Relaxed surfaces of Sr2Pd6Si (R-3m)

Miller indices refer to the conventional cell with roughly a = 5.8 Å, c = 16.7 Å. A slab's termination, or an adsorbate's site, needn't be the most stable one. Unless it was free, the lattice is the bulk crystal's, which may come from another functional.

A (10-11) slab (12 Pd, 2 Si and 4 Sr atoms), relaxed in RPBE:
18
Lattice="6.0972 0 0 -3.0486 5.7815 0 0 0 23.123" pbc="T T F"
Sr 0 4.155 7.507
Pd 1.53 1.269 7.742
Pd 4.567 1.269 7.742
Pd 3.049 3.642 8.112
Si 0 0.04 9.081
Pd 0 2.138 10.253
Sr 3.049 1.582 10.409
Pd -1.463 4.528 10.378
Pd 1.463 4.528 10.378
Sr 0 0.025 12.714
Pd -1.463 2.861 12.745
Pd 1.463 2.861 12.745
Pd 0 5.251 12.87
Si 3.049 1.567 14.042
Pd 3.049 3.748 15.011
Pd 1.518 0.339 15.381
Pd 4.579 0.339 15.381
Sr 0 3.234 15.616

A (10-11) slab with O added as an adsorbate (1 O, 12 Pd, 2 Si and 4 Sr atoms), relaxed in RPBE with the first 9 atoms held:
19
Lattice="6.0972 0 0 -3.0486 5.7815 0 0 0 23.123" pbc="T T F"
Sr 0 4.155 6.257
Pd 1.53 1.269 6.492
Pd 4.567 1.269 6.492
Pd 3.049 3.642 6.862
Si 0 0.04 7.831
Pd 0 2.138 9.003
Pd -1.463 4.528 9.128
Pd 1.463 4.528 9.128
Sr 3.049 1.582 9.159
Sr 0.002 0.054 11.458
Pd -1.451 2.869 11.476
Pd 1.454 2.87 11.476
Pd 0.002 5.224 11.694
Si 3.05 1.574 12.747
Pd 3.051 3.755 13.654
Pd 1.639 0.285 14.139
Pd 4.461 0.284 14.139
Sr 0.002 3.159 14.538
O 0.001 0.902 15.202

A (10-11) slab with CO added as an adsorbate (1 C, 1 O, 12 Pd, 2 Si and 4 Sr atoms), relaxed in RPBE with the first 9 atoms held:
20
Lattice="6.0972 0 0 -3.0486 5.7815 0 0 0 23.123" pbc="T T F"
Sr 0 4.155 6.257
Pd 1.53 1.269 6.492
Pd 4.567 1.269 6.492
Pd 3.049 3.642 6.862
Si 0 0.04 7.831
Pd 0 2.138 9.003
Pd -1.463 4.528 9.128
Pd 1.463 4.528 9.128
Sr 3.049 1.582 9.159
Sr 0 0.025 11.414
Pd -1.446 2.876 11.514
Pd 1.447 2.876 11.514
Pd 0 5.245 11.656
Si 3.049 1.579 12.75
Pd 3.049 3.737 13.803
Pd 1.513 0.219 14.11
Pd 4.585 0.219 14.11
Sr 0 3.127 14.384
C 3.049 5.132 15.381
O 3.049 5.064 16.576
